Relaxed point defects in N2GaIn (P-4m2)

Each is one defect in a periodic cell, named by the atoms that it adds and removes. Nearby atoms may have rearranged, and its site needn't be the most stable one. Unless it was free, the lattice is the bulk crystal's, which may come from another functional.

In in place of one N atom (Ga32In33N63, charge +3, atomic moments summing to 0.7 μB), relaxed in r2SCAN:
128
Lattice="6.6857 6.6857 0 -6.6857 6.6857 0 0 0 19.1322" pbc="T T T"
N -0.007 3.339 0.005
N 3.334 3.343 0.003
N -3.357 6.685 0
N 6.684 6.686 -0.001
N -0.008 10.031 0.005
N 3.334 10.028 0.003
Ga 0.001 1.664 1.045
Ga -3.35 5.015 1.048
Ga -0.004 5.018 1.04
Ga 3.339 5.019 1.044
Ga -3.35 8.356 1.048
Ga -0.005 8.353 1.04
Ga 3.339 8.351 1.044
Ga 0.001 11.707 1.045
N 1.668 1.672 2.116
N -1.676 5.016 2.097
N 1.664 5.027 2.093
N 5.018 5.028 2.093
N 1.664 8.343 2.093
N 5.018 8.342 2.092
N -1.677 8.354 2.097
N 1.668 11.699 2.116
Ga -1.657 3.329 3.101
Ga 1.659 3.363 3.121
Ga -5.017 6.686 3.15
Ga -1.654 6.686 3.129
Ga 1.665 6.685 3.148
Ga 5.004 6.686 3.145
Ga -1.658 10.042 3.102
Ga 1.658 10.008 3.12
N 3.355 3.416 4.139
N 3.355 9.954 4.136
N -0.01 3.383 4.19
N -3.332 6.686 4.212
N -0.003 6.686 4.224
N 3.335 6.685 4.218
N 6.682 6.686 4.211
N -0.011 9.988 4.188
In -3.227 4.918 5.386
In -3.224 8.452 5.39
In -0.024 1.705 5.468
In 3.312 5.019 5.533
In 3.316 8.352 5.532
In -0.031 11.666 5.466
In 0.011 5.024 5.556
In 0.016 8.349 5.554
N 1.732 1.849 6.703
N 1.726 11.514 6.697
N -1.662 1.713 6.853
N -1.697 5.017 6.907
N 1.665 5.014 6.918
N -1.689 8.36 6.906
N 1.669 8.355 6.918
N -1.666 11.662 6.853
In -4.553 6.678 7.439
In 4.984 6.687 8.076
In -1.669 3.333 8.231
In 1.692 3.338 8.232
In -1.663 6.689 8.217
In 1.688 6.685 8.227
In -1.669 10.042 8.23
In 1.69 10.031 8.232
N -3.66 6.69 9.526
N 3.42 6.688 9.54
N -3.333 3.348 9.568
N 0.011 3.28 9.596
N -0.033 6.685 9.552
N -3.333 10.031 9.569
N 0.009 10.084 9.595
In -5.962 6.706 9.662
In -3.363 4.98 10.925
In -0.007 5.049 10.914
In 3.322 5.026 10.9
In -0.014 8.323 10.915
In -3.367 8.401 10.927
In 3.315 8.352 10.898
In -0.091 1.995 11.299
In -0.078 11.391 11.28
N -1.687 5.019 12.223
N 1.653 5.02 12.229
N -1.692 8.352 12.225
N 1.647 8.353 12.228
N -4.97 4.979 12.329
N -4.975 8.395 12.331
N 4.881 4.984 12.356
N 4.866 8.39 12.363
In -5.018 6.686 13.642
In -1.684 6.686 13.595
In 1.651 6.687 13.594
In -1.729 3.416 13.678
In 1.682 3.414 13.663
In 4.972 6.685 13.664
In -1.725 9.961 13.673
In 1.68 9.961 13.66
N -0.019 3.356 14.929
N -3.34 6.686 14.934
N -0.017 6.685 14.918
N 3.297 6.685 14.948
N 6.67 6.685 14.927
N -0.019 10.014 14.929
N 3.32 3.341 14.981
N 3.316 10.031 14.983
Ga -0.011 1.676 15.988
Ga -3.358 5.026 16.014
Ga -0.012 5.027 16.002
Ga 3.329 5.024 16.017
Ga -3.356 8.346 16.013
Ga -0.012 8.345 16.001
Ga 3.328 8.347 16.017
Ga -0.011 11.695 15.988
N 1.654 1.669 17.029
N -1.682 5.016 17.037
N 1.655 5.015 17.039
N 5.009 5.015 17.029
N -1.682 8.355 17.037
N 1.654 8.356 17.039
N 5.009 8.356 17.029
N 1.653 11.702 17.03
Ga -1.678 3.342 18.087
Ga 1.661 3.341 18.087
Ga -5.027 6.686 18.084
Ga -1.681 6.685 18.091
Ga 1.661 6.685 18.091
Ga 5.014 6.685 18.085
Ga -1.678 10.029 18.087
Ga 1.661 10.03 18.087
N -0.012 6.685 19.13
N 3.339 6.685 19.125

In in place of one N atom (Ga32In33N63, charge +1, atomic moments summing to 0.7 μB), relaxed in r2SCAN:
128
Lattice="6.6857 6.6857 0 -6.6857 6.6857 0 0 0 19.1322" pbc="T T T"
N -0.001 0 -0.001
N -3.344 3.343 -0.001
N -0.001 3.336 0.004
N 3.342 3.343 -0.001
N -0.001 6.686 0
N -0.001 10.036 0.004
Ga 0 1.662 1.049
Ga -3.345 5.018 1.048
Ga 0 5.015 1.041
Ga 3.345 5.018 1.048
Ga -3.345 8.354 1.048
Ga 0 8.358 1.04
Ga 3.345 8.354 1.048
Ga 0 11.71 1.049
N -5.018 5.026 2.099
N -1.669 5.018 2.087
N 1.668 5.018 2.087
N 5.017 5.027 2.098
N -5.018 8.347 2.099
N 5.017 8.347 2.098
N -1.669 8.355 2.087
N 1.668 8.354 2.087
Ga -1.661 3.34 3.118
Ga 1.661 3.341 3.118
Ga -1.658 6.686 3.132
Ga 1.658 6.686 3.133
Ga -1.661 10.033 3.117
Ga 1.661 10.031 3.118
Ga -5.01 6.687 3.161
Ga 5.01 6.687 3.161
N 3.344 3.347 4.125
N 3.343 10.026 4.125
N 0 0.002 4.211
N 0 3.365 4.179
N -3.32 6.687 4.196
N 0 6.687 4.21
N 3.321 6.687 4.197
N 0 10.009 4.179
In -0.001 1.696 5.501
In -3.255 4.971 5.46
In 0.001 5.013 5.543
In 3.259 4.975 5.467
In -3.254 8.402 5.46
In 0.001 8.362 5.543
In 3.259 8.398 5.467
In -0.001 11.678 5.501
N 1.738 1.781 6.744
N 1.738 11.592 6.744
N -1.735 1.775 6.751
N -1.735 11.597 6.751
N -1.658 5.005 6.902
N 1.658 5.006 6.903
N -1.657 8.368 6.902
N 1.657 8.369 6.903
In -4.726 6.687 7.832
In 4.74 6.686 7.857
In -1.677 3.317 8.231
In 1.676 3.317 8.231
In -1.626 6.687 8.213
In 1.629 6.688 8.213
In -1.676 10.055 8.232
In 1.676 10.057 8.232
In -6.664 6.687 9.536
N -3.342 6.686 9.526
N 3.338 6.686 9.529
N -0.001 3.24 9.612
N -3.344 3.343 9.566
N 3.342 3.344 9.565
N 0 6.687 9.579
N -0.001 10.132 9.614
In -3.356 5.019 10.889
In -0.002 5.025 10.906
In 3.349 5.021 10.889
In -0.003 8.347 10.908
In -3.356 8.352 10.889
In 3.35 8.351 10.89
In -0.004 1.902 11.338
In -0.004 11.472 11.338
N -1.674 5.016 12.226
N 1.669 5.017 12.227
N -1.676 8.354 12.227
N 1.669 8.354 12.227
N -4.892 4.957 12.383
N 4.886 4.959 12.382
N -4.892 8.414 12.382
N 4.887 8.412 12.382
In -4.981 6.686 13.644
In -1.667 6.685 13.576
In 1.663 6.685 13.577
In 4.977 6.686 13.646
In -1.716 3.427 13.668
In 1.712 3.428 13.668
In -1.716 9.945 13.668
In 1.712 9.944 13.668
N -0.002 3.361 14.934
N -0.002 6.685 14.92
N 6.684 6.685 14.919
N -0.002 10.01 14.934
N 3.341 3.343 15.006
N -3.311 6.686 14.952
N 3.306 6.686 14.953
N 3.341 10.028 15.006
Ga -0.001 1.676 15.972
Ga -3.344 5.025 16.015
Ga -0.002 5.027 15.996
Ga 3.341 5.025 16.015
Ga -3.343 8.347 16.015
Ga -0.002 8.344 15.996
Ga 3.341 8.347 16.015
Ga -0.001 11.695 15.972
N -1.663 1.667 17.031
N 1.661 1.667 17.031
N -1.668 5.016 17.044
N 1.665 5.016 17.044
N -1.668 8.355 17.044
N 1.665 8.355 17.044
N -1.663 11.705 17.031
N 1.661 11.704 17.031
Ga -1.669 3.34 18.083
Ga 1.667 3.34 18.083
Ga -5.024 6.686 18.083
Ga -1.671 6.686 18.09
Ga 1.669 6.686 18.09
Ga 5.022 6.686 18.083
Ga -1.669 10.032 18.083
Ga 1.667 10.031 18.083
N -3.349 6.686 19.127
N 3.348 6.686 19.126

In in place of one N atom (Ga32In33N63, charge -1, atomic moments summing to 0.7 μB), relaxed in r2SCAN:
128
Lattice="6.6857 6.6857 0 -6.6857 6.6857 0 0 0 19.1322" pbc="T T T"
N -0.008 3.339 0.007
N 3.335 3.343 0.003
N -3.357 6.686 0.002
N -0.009 6.686 0.005
N 3.341 6.686 0.001
N 6.677 6.686 0.006
N -0.008 10.033 0.007
N 3.335 10.029 0.003
Ga -0.008 5.015 1.049
Ga -0.008 8.357 1.049
Ga -0.008 1.664 1.055
Ga -3.353 5.018 1.056
Ga 3.337 5.017 1.056
Ga -3.353 8.355 1.056
Ga 3.337 8.355 1.056
Ga -0.008 11.708 1.055
N 1.659 1.661 2.099
N -5.027 5.027 2.099
N -1.677 5.02 2.091
N 1.66 5.019 2.09
N 5.01 5.025 2.099
N 5.01 8.347 2.099
N -1.677 8.353 2.09
N 1.66 8.354 2.09
Ga -1.671 3.341 3.132
Ga 1.651 3.339 3.132
Ga 1.649 6.687 3.147
Ga -1.671 10.032 3.132
Ga 1.651 10.034 3.132
Ga -5.021 6.687 3.175
Ga -1.67 6.687 3.152
Ga 5.004 6.687 3.174
N 3.331 3.342 4.126
N 3.331 10.032 4.126
N -0.01 3.36 4.179
N -3.336 6.687 4.195
N -0.01 6.687 4.21
N 3.314 6.687 4.191
N 6.675 6.687 4.214
N -0.01 10.014 4.179
In -0.014 1.696 5.531
In -3.284 4.978 5.489
In 3.25 4.977 5.482
In -3.284 8.396 5.489
In 3.25 8.397 5.482
In -0.014 11.677 5.531
In -0.015 5.01 5.557
In -0.015 8.364 5.557
N -1.754 1.777 6.753
N 1.719 1.775 6.764
N -1.754 11.596 6.753
N 1.719 11.598 6.764
N -1.676 5.008 6.892
N 1.648 5.01 6.891
N -1.676 8.366 6.892
N 1.647 8.363 6.891
In -4.808 6.687 7.917
In 4.763 6.687 7.902
In -1.68 3.325 8.246
In 1.659 3.33 8.248
In -1.657 6.687 8.219
In 1.618 6.687 8.221
In -1.679 10.049 8.246
In 1.658 10.043 8.248
N -3.34 6.686 9.541
N 3.305 6.686 9.536
N 3.333 3.343 9.573
N -0.01 3.415 9.594
N -0.02 6.685 9.562
In 6.647 6.682 9.629
N -0.01 9.955 9.594
N 3.333 10.03 9.573
In -3.375 5.025 10.896
In 3.356 5.027 10.892
In -0.009 5.081 10.93
In -3.375 8.348 10.895
In -0.01 8.289 10.93
In 3.355 8.346 10.892
In -0.01 1.977 11.245
In -0.009 11.392 11.25
N -1.689 5.025 12.249
N 1.671 5.025 12.248
N -1.691 8.344 12.249
N 1.671 8.345 12.248
N -4.918 4.935 12.389
N 4.897 4.936 12.388
N -4.92 8.435 12.387
N 4.897 8.434 12.386
In -5.008 6.686 13.598
In -1.685 6.685 13.588
In 1.67 6.685 13.587
In 4.989 6.686 13.599
In -1.72 3.425 13.665
In 1.701 3.427 13.667
In -1.721 9.944 13.666
In 1.702 9.943 13.667
N -0.007 6.685 14.934
N 6.677 6.685 14.922
N 3.334 3.342 15.023
N -0.009 3.364 14.955
N -3.342 6.685 14.955
N 3.325 6.685 14.956
N -0.01 10.007 14.955
N 3.335 10.028 15.023
Ga -0.008 1.672 15.965
Ga -3.356 5.028 16.01
Ga -0.008 5.027 15.998
Ga 3.341 5.027 16.01
Ga -3.357 8.343 16.01
Ga -0.008 8.343 15.998
Ga 3.342 8.344 16.01
Ga -0.008 11.699 15.965
N 1.651 1.666 17.041
N 5.018 5.019 17.042
N 5.018 8.352 17.042
N 1.651 11.705 17.041
N -1.677 5.019 17.052
N 1.662 5.019 17.052
N -1.678 8.352 17.052
N 1.662 8.352 17.052
Ga -1.676 3.341 18.083
Ga 1.661 3.341 18.083
Ga -5.032 6.686 18.087
Ga -1.68 6.686 18.095
Ga 1.663 6.686 18.095
Ga 5.016 6.686 18.086
Ga -1.676 10.031 18.083
Ga 1.661 10.031 18.083
